Relaxed structures from a DFT study of AlHCl2 adsorbed on Al/Ir-terminated IrAl(110)

They can include metastable forms and reference structures, such as a clean host or a free molecule. Learned potentials proposed many of the starting structures, and made any amorphous part.

A slab (Al33Cl2HIr32), relaxed in rev-vdW-DF2 with the first 32 atoms held:
68
Lattice="10.4141 0 0 -3.4714 9.8185 0 0 0 22.5" pbc="T T F"
Ir 0.868 1.227 6
Al 3.471 1.227 6
Ir 6.075 1.227 6
Al 8.678 1.227 6
Al 0 3.682 6
Ir 2.603 3.682 6
Al 5.207 3.682 6
Ir 7.81 3.682 6
Ir -0.868 6.136 6
Al 1.736 6.136 6
Ir 4.339 6.136 6
Al 6.943 6.136 6
Al -1.736 8.591 6
Ir 0.868 8.591 6
Al 3.471 8.591 6
Ir 6.075 8.591 6
Al 0 0 8.126
Ir 2.603 0 8.126
Al 5.207 0 8.126
Ir 7.81 0 8.126
Ir -0.868 2.455 8.126
Al 1.736 2.455 8.126
Ir 4.339 2.455 8.126
Al 6.943 2.455 8.126
Al -1.736 4.909 8.126
Ir 0.868 4.909 8.126
Al 3.471 4.909 8.126
Ir 6.075 4.909 8.126
Ir -2.603 7.364 8.126
Al 0 7.364 8.126
Ir 2.603 7.364 8.126
Al 5.207 7.364 8.126
Ir 0.868 1.238 10.193
Ir 6.104 1.209 10.221
Ir 2.606 3.678 10.191
Ir 7.778 3.701 10.226
Ir 4.353 6.113 10.207
Ir -0.895 6.163 10.204
Ir 0.865 8.594 10.198
Ir 6.078 8.595 10.207
Al 3.478 1.227 10.264
Al 8.682 1.234 10.292
Al -0.006 3.697 10.268
Al 5.202 3.666 10.306
Al 1.715 6.124 10.251
Al 6.939 6.132 10.29
Al -1.723 8.612 10.274
Al 3.464 8.583 10.275
Ir 2.561 7.31 12.247
Ir 2.619 0.029 12.282
Ir 7.745 0.016 12.33
Ir 4.308 2.422 12.285
Ir -0.852 2.484 12.277
Ir 0.863 4.915 12.278
Al 5.16 7.374 12.349
Ir 7.787 7.381 12.343
Al 0.035 0.038 12.423
Ir 6.096 4.905 12.38
Al 6.932 2.451 12.499
Al -1.689 4.947 12.506
Al 3.433 4.862 12.488
Al 1.706 9.789 12.527
Al 1.73 2.477 12.57
Al -0.038 7.36 12.553
Cl 5.046 8.876 14.637
Al 7.059 7.381 14.662
Cl 5.961 5.347 14.89
H 7.632 7.748 16.09

A slab (Al33Cl2HIr32), relaxed in rev-vdW-DF2 with the first 32 atoms held:
68
Lattice="10.4141 0 0 -3.4714 9.8185 0 0 0 22.5" pbc="T T F"
Ir 0.868 1.227 6
Al 3.471 1.227 6
Ir 6.075 1.227 6
Al 8.678 1.227 6
Al 0 3.682 6
Ir 2.603 3.682 6
Al 5.207 3.682 6
Ir 7.81 3.682 6
Ir -0.868 6.136 6
Al 1.736 6.136 6
Ir 4.339 6.136 6
Al 6.943 6.136 6
Al -1.736 8.591 6
Ir 0.868 8.591 6
Al 3.471 8.591 6
Ir 6.075 8.591 6
Al 0 0 8.126
Ir 2.603 0 8.126
Al 5.207 0 8.126
Ir 7.81 0 8.126
Ir -0.868 2.455 8.126
Al 1.736 2.455 8.126
Ir 4.339 2.455 8.126
Al 6.943 2.455 8.126
Al -1.736 4.909 8.126
Ir 0.868 4.909 8.126
Al 3.471 4.909 8.126
Ir 6.075 4.909 8.126
Ir -2.603 7.364 8.126
Al 0 7.364 8.126
Ir 2.603 7.364 8.126
Al 5.207 7.364 8.126
Ir 0.875 1.224 10.194
Ir 6.073 1.229 10.197
Ir 2.605 3.682 10.194
Ir 7.8 3.69 10.21
Ir 4.346 6.126 10.2
Ir -0.908 6.159 10.231
Ir 0.862 8.597 10.197
Ir 6.114 8.563 10.221
Al 3.477 1.236 10.266
Al 8.679 1.224 10.251
Al -0.004 3.689 10.276
Al 5.2 3.671 10.262
Al 1.732 6.142 10.252
Al 6.938 6.121 10.303
Al -1.723 8.606 10.286
Al 3.475 8.593 10.273
Ir 2.627 0.039 12.277
Ir 7.817 0.029 12.264
Ir 9.54 2.422 12.257
Ir 4.343 2.469 12.278
Ir 0.896 4.937 12.259
Ir 6.079 4.919 12.345
Ir 2.58 7.358 12.266
Ir -2.602 7.396 12.446
Al -0.001 0.007 12.514
Al 5.231 0.007 12.521
Al 1.729 2.483 12.504
Al 6.942 2.478 12.545
Al 0.001 7.373 12.496
Al 5.138 7.396 12.461
Al -1.662 4.839 12.635
Al 3.495 4.927 12.563
H -2.35 7.624 14.047
Al 6.857 5.972 14.43
Cl 8.617 4.874 15.227
Cl 5.673 6.84 15.961

A slab (Al33Cl2HIr32), relaxed in rev-vdW-DF2 with the first 32 atoms held:
68
Lattice="10.4141 0 0 -3.4714 9.8185 0 0 0 22.5" pbc="T T F"
Ir 0.868 1.227 6
Al 3.471 1.227 6
Ir 6.075 1.227 6
Al 8.678 1.227 6
Al 0 3.682 6
Ir 2.603 3.682 6
Al 5.207 3.682 6
Ir 7.81 3.682 6
Ir -0.868 6.136 6
Al 1.736 6.136 6
Ir 4.339 6.136 6
Al 6.943 6.136 6
Al -1.736 8.591 6
Ir 0.868 8.591 6
Al 3.471 8.591 6
Ir 6.075 8.591 6
Al 0 0 8.126
Ir 2.603 0 8.126
Al 5.207 0 8.126
Ir 7.81 0 8.126
Ir -0.868 2.455 8.126
Al 1.736 2.455 8.126
Ir 4.339 2.455 8.126
Al 6.943 2.455 8.126
Al -1.736 4.909 8.126
Ir 0.868 4.909 8.126
Al 3.471 4.909 8.126
Ir 6.075 4.909 8.126
Ir -2.603 7.364 8.126
Al 0 7.364 8.126
Ir 2.603 7.364 8.126
Al 5.207 7.364 8.126
Ir 0.889 1.208 10.226
Ir 6.068 1.235 10.188
Ir 2.608 3.682 10.195
Ir 7.81 3.681 10.195
Ir -0.885 6.141 10.194
Ir 4.338 6.136 10.201
Ir 0.847 8.606 10.212
Ir 6.09 8.583 10.214
Al 3.474 1.238 10.291
Al 8.685 1.224 10.278
Al 0.004 3.685 10.257
Al 5.21 3.688 10.261
Al 1.732 6.137 10.275
Al 6.931 6.121 10.264
Al -1.739 8.596 10.306
Al 3.472 8.587 10.253
Ir -0.859 2.491 12.263
Ir 4.364 2.495 12.274
Ir 0.865 4.893 12.271
Ir 6.069 4.901 12.275
Ir -2.589 7.354 12.336
Ir 2.6 7.385 12.269
Ir 4.311 9.802 12.252
Ir 2.591 0.018 12.359
Al 5.217 0.021 12.465
Al 1.744 2.475 12.49
Al 6.964 2.456 12.505
Al 3.46 4.936 12.53
Al 0.009 7.306 12.462
Al 5.22 7.368 12.515
Al -1.736 4.931 12.558
Al 10.322 0.039 12.681
H 6.898 9.688 14.455
Al -2.545 8.265 14.612
Cl -0.664 9.53 14.867
Cl 7.413 7.282 16.427

A slab (Al33Cl2HIr32), relaxed in rev-vdW-DF2 with the first 32 atoms held:
68
Lattice="10.4141 0 0 -3.4714 9.8185 0 0 0 22.5" pbc="T T F"
Ir 0.868 1.227 6
Al 3.471 1.227 6
Ir 6.075 1.227 6
Al 8.678 1.227 6
Al 0 3.682 6
Ir 2.603 3.682 6
Al 5.207 3.682 6
Ir 7.81 3.682 6
Ir -0.868 6.136 6
Al 1.736 6.136 6
Ir 4.339 6.136 6
Al 6.943 6.136 6
Al -1.736 8.591 6
Ir 0.868 8.591 6
Al 3.471 8.591 6
Ir 6.075 8.591 6
Al 0 0 8.126
Ir 2.603 0 8.126
Al 5.207 0 8.126
Ir 7.81 0 8.126
Ir -0.868 2.455 8.126
Al 1.736 2.455 8.126
Ir 4.339 2.455 8.126
Al 6.943 2.455 8.126
Al -1.736 4.909 8.126
Ir 0.868 4.909 8.126
Al 3.471 4.909 8.126
Ir 6.075 4.909 8.126
Ir -2.603 7.364 8.126
Al 0 7.364 8.126
Ir 2.603 7.364 8.126
Al 5.207 7.364 8.126
Ir 6.08 1.223 10.194
Ir 0.833 1.258 10.231
Ir 2.592 3.69 10.211
Ir 7.85 3.655 10.221
Ir -0.856 6.134 10.2
Ir 4.337 6.138 10.197
Ir 0.868 8.59 10.194
Ir 6.067 8.595 10.197
Al 3.462 1.229 10.277
Al 8.668 1.211 10.286
Al 0.013 3.692 10.303
Al 5.211 3.683 10.251
Al 1.743 6.147 10.262
Al 6.942 6.133 10.272
Al -1.742 8.593 10.252
Al 3.464 8.583 10.266
Ir 4.367 2.472 12.258
Ir 0.859 4.902 12.345
Ir 6.049 4.894 12.264
Ir -2.607 7.388 12.266
Ir 2.591 7.356 12.278
Ir -0.886 9.783 12.259
Ir 4.309 9.784 12.277
Ir 9.516 2.443 12.446
Al 6.934 2.455 12.514
Al 3.448 4.902 12.546
Al 8.624 4.964 12.46
Al 5.207 7.34 12.52
Al 1.706 9.816 12.504
Al 6.934 9.815 12.496
Al 1.827 2.408 12.639
Al -0.01 7.337 12.562
H 9.385 2.123 14.046
Al 0.123 3.818 14.43
Cl 1.744 2.528 15.231
Cl -1.093 4.647 15.958

A slab (Al33Cl2HIr32), relaxed in rev-vdW-DF2 with the first 32 atoms held:
68
Lattice="10.4141 0 0 -3.4714 9.8185 0 0 0 22.5" pbc="T T F"
Ir 0.868 1.227 6
Al 3.471 1.227 6
Ir 6.075 1.227 6
Al 8.678 1.227 6
Al 0 3.682 6
Ir 2.603 3.682 6
Al 5.207 3.682 6
Ir 7.81 3.682 6
Ir -0.868 6.136 6
Al 1.736 6.136 6
Ir 4.339 6.136 6
Al 6.943 6.136 6
Al -1.736 8.591 6
Ir 0.868 8.591 6
Al 3.471 8.591 6
Ir 6.075 8.591 6
Al 0 0 8.126
Ir 2.603 0 8.126
Al 5.207 0 8.126
Ir 7.81 0 8.126
Ir -0.868 2.455 8.126
Al 1.736 2.455 8.126
Ir 4.339 2.455 8.126
Al 6.943 2.455 8.126
Al -1.736 4.909 8.126
Ir 0.868 4.909 8.126
Al 3.471 4.909 8.126
Ir 6.075 4.909 8.126
Ir -2.603 7.364 8.126
Al 0 7.364 8.126
Ir 2.603 7.364 8.126
Al 5.207 7.364 8.126
Ir 0.868 1.231 10.196
Ir 6.096 1.21 10.215
Ir 2.603 3.678 10.2
Ir 7.82 3.679 10.187
Ir -0.865 6.133 10.194
Ir 4.324 6.145 10.21
Ir 0.885 8.572 10.195
Ir 6.052 8.608 10.221
Al 3.473 1.223 10.272
Al 8.689 1.23 10.296
Al 0.006 3.684 10.261
Al 5.203 3.68 10.251
Al 1.73 6.121 10.275
Al 6.934 6.147 10.275
Al -1.733 8.595 10.255
Al 3.484 8.586 10.306
Ir 6.075 4.88 12.249
Ir 4.37 2.45 12.267
Ir -0.834 2.489 12.275
Ir 0.864 4.891 12.279
Ir -2.574 7.381 12.26
Ir -0.874 9.803 12.268
Al 6.97 2.465 12.448
Ir 2.622 7.37 12.359
Al 1.689 9.801 12.447
Ir 4.404 9.773 12.36
Al 0.03 0.011 12.51
Al 1.771 2.443 12.532
Al -1.736 4.929 12.508
Al 3.47 4.91 12.504
Al 0.032 7.363 12.536
Al 5.265 7.289 12.742
Al 3.061 7.813 14.743
Cl 7.237 0.225 14.796
Cl 5.17 7.011 15.164
H 2.18 7.593 16.04

A slab (Al33Cl2HIr32), relaxed in rev-vdW-DF2 with the first 32 atoms held:
68
Lattice="10.4141 0 0 -3.4714 9.8185 0 0 0 22.5" pbc="T T F"
Ir 0.868 1.227 6
Al 3.471 1.227 6
Ir 6.075 1.227 6
Al 8.678 1.227 6
Al 0 3.682 6
Ir 2.603 3.682 6
Al 5.207 3.682 6
Ir 7.81 3.682 6
Ir -0.868 6.136 6
Al 1.736 6.136 6
Ir 4.339 6.136 6
Al 6.943 6.136 6
Al -1.736 8.591 6
Ir 0.868 8.591 6
Al 3.471 8.591 6
Ir 6.075 8.591 6
Al 0 0 8.126
Ir 2.603 0 8.126
Al 5.207 0 8.126
Ir 7.81 0 8.126
Ir -0.868 2.455 8.126
Al 1.736 2.455 8.126
Ir 4.339 2.455 8.126
Al 6.943 2.455 8.126
Al -1.736 4.909 8.126
Ir 0.868 4.909 8.126
Al 3.471 4.909 8.126
Ir 6.075 4.909 8.126
Ir -2.603 7.364 8.126
Al 0 7.364 8.126
Ir 2.603 7.364 8.126
Al 5.207 7.364 8.126
Ir 0.87 1.226 10.197
Ir 6.063 1.23 10.2
Ir 2.615 3.675 10.21
Ir 7.771 3.709 10.221
Ir -0.874 6.142 10.194
Ir 4.374 6.105 10.232
Ir 0.867 8.592 10.194
Ir 6.082 8.588 10.197
Al 3.463 1.217 10.262
Al 8.679 1.231 10.273
Al -0.004 3.681 10.251
Al 5.194 3.672 10.303
Al 1.744 6.135 10.276
Al 6.953 6.153 10.286
Al -1.729 8.599 10.266
Al 3.477 8.589 10.252
Ir 2.615 0.009 12.278
Ir -0.843 2.47 12.264
Ir 4.347 2.461 12.345
Ir 0.839 4.893 12.257
Ir -2.575 7.399 12.277
Ir 2.62 7.4 12.259
Ir 4.341 9.794 12.266
Ir 6.104 4.923 12.446
Al -0.001 0.024 12.521
Al 6.996 2.4 12.461
Al 1.758 2.462 12.545
Al -1.729 4.91 12.514
Al 0.029 7.367 12.504
Al 5.215 7.368 12.496
Al 5.216 0.028 12.563
Al 3.381 4.956 12.633
H 6.247 5.229 14.049
Al 5.078 3.547 14.43
Cl 3.46 4.841 15.229
Cl 6.299 2.727 15.958

A slab (Al33Cl2HIr32), relaxed in rev-vdW-DF2 with the first 32 atoms held:
68
Lattice="10.4141 0 0 -3.4714 9.8185 0 0 0 22.5" pbc="T T F"
Ir 0.868 1.227 6
Al 3.471 1.227 6
Ir 6.075 1.227 6
Al 8.678 1.227 6
Al 0 3.682 6
Ir 2.603 3.682 6
Al 5.207 3.682 6
Ir 7.81 3.682 6
Ir -0.868 6.136 6
Al 1.736 6.136 6
Ir 4.339 6.136 6
Al 6.943 6.136 6
Al -1.736 8.591 6
Ir 0.868 8.591 6
Al 3.471 8.591 6
Ir 6.075 8.591 6
Al 0 0 8.126
Ir 2.603 0 8.126
Al 5.207 0 8.126
Ir 7.81 0 8.126
Ir -0.868 2.455 8.126
Al 1.736 2.455 8.126
Ir 4.339 2.455 8.126
Al 6.943 2.455 8.126
Al -1.736 4.909 8.126
Ir 0.868 4.909 8.126
Al 3.471 4.909 8.126
Ir 6.075 4.909 8.126
Ir -2.603 7.364 8.126
Al 0 7.364 8.126
Ir 2.603 7.364 8.126
Al 5.207 7.364 8.126
Ir 0.875 1.224 10.197
Ir 6.074 1.228 10.195
Ir 2.606 3.68 10.197
Ir 7.799 3.685 10.2
Ir 4.351 6.129 10.21
Ir -0.907 6.163 10.221
Ir 0.862 8.596 10.194
Ir 6.109 8.56 10.231
Al 3.478 1.235 10.266
Al 8.685 1.226 10.252
Al 0.001 3.685 10.273
Al 5.199 3.671 10.262
Al 1.732 6.136 10.251
Al 6.93 6.127 10.303
Al -1.725 8.607 10.286
Al 3.48 8.59 10.277
Ir 2.633 0.035 12.277
Ir 7.828 0.035 12.259
Ir 9.549 2.43 12.266
Ir 4.352 2.463 12.278
Ir 0.893 4.925 12.264
Ir 6.083 4.916 12.345
Ir 2.576 7.347 12.257
Ir -2.573 7.375 12.447
Al 0.008 0.003 12.496
Al 5.236 0.003 12.504
Al 1.735 2.479 12.52
Al -1.682 4.854 12.461
Al 3.494 4.917 12.545
Al 0.008 7.364 12.515
Al 6.952 2.482 12.563
Al 5.116 7.41 12.637
H -2.445 7.695 14.047
Al 6.817 6 14.43
Cl 5.195 7.289 15.23
Cl 8.032 5.17 15.958
